Relaxed crystal structures

KAl5Sb4Te2 (I-4m2), relaxed in r2SCAN+rVV10:
{"group": "I-4m2", "cell": {"a": 4.309, "c": 39.445}, "sites": [["K", "2d", 0, 0.5, 0.75], ["Al", "2a", 0, 0, 0], ["Al", "4e", 0, 0, 0.4212], ["Al", "4e", 0, 0, 0.1574], ["Sb", "4f", 0, 0.5, 0.0394], ["Sb", "4f", 0, 0.5, 0.8818], ["Te", "4f", 0, 0.5, 0.1972]]}

LiAl5Sb4Te2 (C2), relaxed in r2SCAN+rVV10:
{"group": "C2", "cell": {"a": 13.756, "b": 6.163, "c": 8.717, "beta": 108.44}, "sites": [["Li", "2a", 0, 0, 0], ["Al", "2b", 0, 0.0126, 0.5], ["Al", "4c", 0.3255, 0.0166, 0.1593], ["Al", "4c", 0.17, 0.5004, 0.3324], ["Sb", "4c", 0.1609, 0.2639, 0.0785], ["Sb", "4c", 0.3323, 0.7621, 0.4142], ["Te", "4c", 0.0014, 0.7531, 0.2556]]}

LiAl5Sb4Te2 (Cm), relaxed in r2SCAN+rVV10:
{"group": "Cm", "cell": {"a": 19.081, "b": 4.343, "c": 8.69, "beta": 103.28}, "sites": [["Li", "2a", 0, 0, 0], ["Al", "2a", 0.0096, 0, 0.4952], ["Al", "2a", 0.6786, 0, 0.8401], ["Al", "2a", 0.6674, 0, 0.343], ["Al", "2a", 0.3382, 0, 0.1748], ["Al", "2a", 0.3389, 0, 0.6767], ["Te", "2a", 0.0908, 0, 0.7973], ["Sb", "2a", 0.0878, 0, 0.2859], ["Sb", "2a", 0.757, 0, 0.6271], ["Sb", "2a", 0.7543, 0, 0.1383], ["Te", "2a", 0.4185, 0, 0.9652], ["Sb", "2a", 0.4249, 0, 0.4706]]}

LiAl5Sb4Te2 (C2), relaxed in r2SCAN+rVV10:
{"group": "C2", "cell": {"a": 18.427, "b": 6.144, "c": 12.374, "beta": 90.13}, "sites": [["Li", "4c", 0.1713, 0.5, 0.0022], ["Al", "2a", 0, -0.0069, 0], ["Al", "4c", -0.0038, 0.5229, 0.2488], ["Al", "4c", 0.1667, 0.0046, 0.2553], ["Al", "4c", 0.336, 0.5115, 0.2499], ["Al", "2b", 0, 0.0138, 0.5], ["Al", "4c", 0.1676, 0.5111, 0.5013], ["Te", "4c", 0.0822, 0.2569, 0.1268], ["Te", "4c", 0.2483, 0.7584, 0.1319], ["Sb", "4c", 0.4123, 0.257, 0.1191], ["Sb", "4c", 0.0828, 0.7577, 0.3769], ["Sb", "4c", 0.2501, 0.2651, 0.3739], ["Sb", "4c", 0.4169, 0.7644, 0.3754]]}

LiMg2Al9Sb8Te4 (I222), relaxed in r2SCAN+rVV10:
{"group": "I222", "cell": {"a": 12.294, "b": 18.864, "c": 6.186}, "sites": [["Li", "2a", 0, 0, 0], ["Mg", "4f", 0.2468, 0, 0.5], ["Al", "2b", 0.5, 0, 0], ["Al", "4h", 0.5, 0.6757, 0], ["Al", "4g", 0, 0.6634, 0], ["Al", "8k", 0.2536, 0.1679, 0.0032], ["Te", "8k", 0.1178, 0.0903, 0.249], ["Sb", "8k", 0.3752, 0.0839, 0.7588], ["Sb", "8k", 0.1265, 0.2511, 0.7614]]}

LiAl5Sb4Te2 (C2), relaxed in r2SCAN+rVV10:
{"group": "C2", "cell": {"a": 6.154, "b": 18.398, "c": 12.381, "beta": 90.06}, "sites": [["Al", "2a", 0, -0.0048, 0], ["Li", "2a", 0, 0.3254, 0], ["Li", "2a", 0, 0.6679, 0], ["Al", "4c", -0.0084, 0.1686, 0.2564], ["Al", "4c", 0.0084, 0.4977, 0.2493], ["Al", "4c", -0.0016, 0.8381, 0.2486], ["Al", "2b", 0, 0, 0.5], ["Al", "2b", 0, 0.3337, 0.5], ["Al", "2b", 0, 0.669, 0.5], ["Te", "4c", 0.2423, 0.0844, 0.127], ["Sb", "4c", 0.2412, 0.4148, 0.1191], ["Te", "4c", 0.2446, 0.7488, 0.132], ["Sb", "4c", 0.2532, 0.2522, 0.3738], ["Sb", "4c", 0.2459, 0.5837, 0.377], ["Sb", "4c", 0.2522, 0.9176, 0.3756]]}

LiAl5Sb4Te2 (C2), relaxed in r2SCAN+rVV10:
{"group": "C2", "cell": {"a": 13.855, "b": 18.361, "c": 6.159, "beta": 116.34}, "sites": [["Li", "2a", 0, 0, 0], ["Li", "2b", 0, 0.156, 0.5], ["Al", "2a", 0, 0.3281, 0], ["Al", "2b", 0, 0.4941, 0.5], ["Al", "2a", 0, 0.6602, 0], ["Al", "2b", 0, 0.8311, 0.5], ["Al", "4c", 0.2527, -0.0111, 0.7556], ["Al", "4c", 0.2593, 0.1586, 0.2449], ["Al", "4c", 0.2556, 0.3293, 0.7358], ["Te", "4c", 0.1343, 0.0773, 0.8808], ["Te", "4c", 0.1263, 0.2402, 0.3637], ["Sb", "4c", 0.1233, 0.407, 0.8612], ["Sb", "4c", 0.1246, 0.576, 0.3704], ["Sb", "4c", 0.1226, 0.7463, 0.88], ["Sb", "4c", 0.1213, 0.9149, 0.3738]]}

LiAl5Sb4Te2 (C2), relaxed in r2SCAN+rVV10:
{"group": "C2", "cell": {"a": 22.145, "b": 6.141, "c": 12.433, "beta": 123.96}, "sites": [["Li", "4c", 0.172, 0, 0.9199], ["Al", "2a", 0, 0.0467, 0], ["Al", "2b", 0, 0.005, 0.5], ["Al", "4c", -0.0013, 0.5044, 0.2405], ["Al", "4c", 0.1625, 0.5179, 0.1651], ["Al", "4c", 0.1672, 0.0084, 0.4154], ["Al", "4c", 0.1676, 0.5006, 0.6588], ["Sb", "4c", 0.0903, 0.2609, 0.9608], ["Sb", "4c", 0.0811, 0.2554, 0.452], ["Sb", "4c", 0.0799, 0.7752, 0.205], ["Sb", "4c", 0.2492, 0.2667, 0.3744], ["Te", "4c", 0.0841, 0.7485, 0.706], ["Te", "4c", 0.2518, 0.7584, 0.1361]]}

LiAl5Sb4Te2 (C2), relaxed in r2SCAN:
{"group": "C2", "cell": {"a": 22.232, "b": 6.165, "c": 12.483, "beta": 123.96}, "sites": [["Li", "4c", 0.1719, 0, 0.9202], ["Al", "2a", 0, 0.0448, 0], ["Al", "2b", 0, 0.0036, 0.5], ["Al", "4c", -0.0013, 0.5032, 0.2405], ["Al", "4c", 0.1625, 0.5164, 0.1658], ["Al", "4c", 0.1671, 0.0072, 0.4154], ["Al", "4c", 0.1676, 0.4991, 0.6582], ["Sb", "4c", 0.09, 0.2609, 0.9612], ["Sb", "4c", 0.0809, 0.2539, 0.4517], ["Sb", "4c", 0.08, 0.7739, 0.2053], ["Sb", "4c", 0.2492, 0.2651, 0.3749], ["Te", "4c", 0.084, 0.7464, 0.7054], ["Te", "4c", 0.2517, 0.7571, 0.1372]]}
